Relaxed crystal structures

KTl2AuO2 (Pnnm), relaxed in rev-vdW-DF2:
{"group": "Pnnm", "cell": {"a": 6.565, "b": 11.935, "c": 3.562}, "sites": [["K", "2a", 0, 0, 0], ["Tl", "4g", 0.3406, 0.2273, 0], ["Au", "2c", 0, 0.5, 0], ["O", "4g", 0.2496, 0.6002, 0]]}

KTlO (C2/m), relaxed in rev-vdW-DF2:
{"group": "C2/m", "cell": {"a": 12.875, "b": 3.646, "c": 6.267, "beta": 107.32}, "sites": [["K", "4i", 0.3696, 0, 0.6549], ["Tl", "4i", 0.8647, 0, 0.1545], ["O", "4i", 0.2501, 0, 0.2207]]}

K3AuO (Pm-3m), relaxed in rev-vdW-DF2:
{"group": "Pm-3m", "cell": {"a": 5.225}, "sites": [["Au", "1a", 0, 0, 0], ["O", "1b", 0.5, 0.5, 0.5], ["K", "3c", 0, 0.5, 0.5]]}

KAu (Pm-3m), relaxed in rev-vdW-DF2:
{"group": "Pm-3m", "cell": {"a": 3.914}, "sites": [["K", "1a", 0, 0, 0], ["Au", "1b", 0.5, 0.5, 0.5]]}

KAu (Fm-3m), relaxed in rev-vdW-DF2:
{"group": "Fm-3m", "cell": {"a": 6.669}, "sites": [["K", "4a", 0, 0, 0], ["Au", "4b", 0.5, 0.5, 0.5]]}

KAuO (I4/mmm), relaxed in rev-vdW-DF2:
{"group": "I4/mmm", "cell": {"a": 9.738, "c": 5.483}, "sites": [["K", "8j", 0.1882, 0.5, 0], ["Au", "8h", 0.1536, 0.1536, 0], ["O", "8i", 0.2967, 0, 0]]}

TlAuO (Fmmm), relaxed in rev-vdW-DF2:
{"group": "Fmmm", "cell": {"a": 6.915, "b": 7.568, "c": 10}, "sites": [["Tl", "8h", 0, 0.2353, 0], ["Au", "8d", 0.25, 0, 0.25], ["O", "8i", 0, 0, 0.3542]]}

TlAuO (Cmmm), relaxed in rev-vdW-DF2:
{"group": "Cmmm", "cell": {"a": 8.836, "b": 9.055, "c": 8.571}, "sites": [["Tl", "4i", 0, 0.2849, 0], ["Tl", "4j", 0, 0.2179, 0.5], ["Au", "8o", 0.173, 0, 0.1777], ["O", "4g", 0.3246, 0, 0], ["O", "4k", 0, 0, 0.3357]]}

KAu (I4/mmm), relaxed in rev-vdW-DF2:
{"group": "I4/mmm", "cell": {"a": 6.138, "c": 10.046}, "sites": [["K", "4d", 0, 0.5, 0.25], ["Au", "4e", 0, 0, 0.1396]]}

KAu (R-3m), relaxed in rev-vdW-DF2:
{"group": "R-3m", "cell": {"a": 5.064, "c": 15.489}, "sites": [["K", "6c", 0, 0, 0.1089], ["Au", "6c", 0, 0, 0.3354]]}

KAu3O2 (P-3m1), relaxed in rev-vdW-DF2:
{"group": "P-3m1", "cell": {"a": 6.562, "c": 3.668}, "sites": [["K", "1a", 0, 0, 0], ["Au", "3e", 0.5, 0, 0], ["O", "2d", "1/3", "2/3", 0.1965]]}

Tl2O (R-3m), relaxed in rev-vdW-DF2:
{"group": "R-3m", "cell": {"a": 3.571, "c": 38.562}, "sites": [["Tl", "6c", 0, 0, 0.1275], ["Tl", "6c", 0, 0, 0.2941], ["O", "3a", 0, 0, 0], ["O", "3b", 0, 0, 0.5]]}
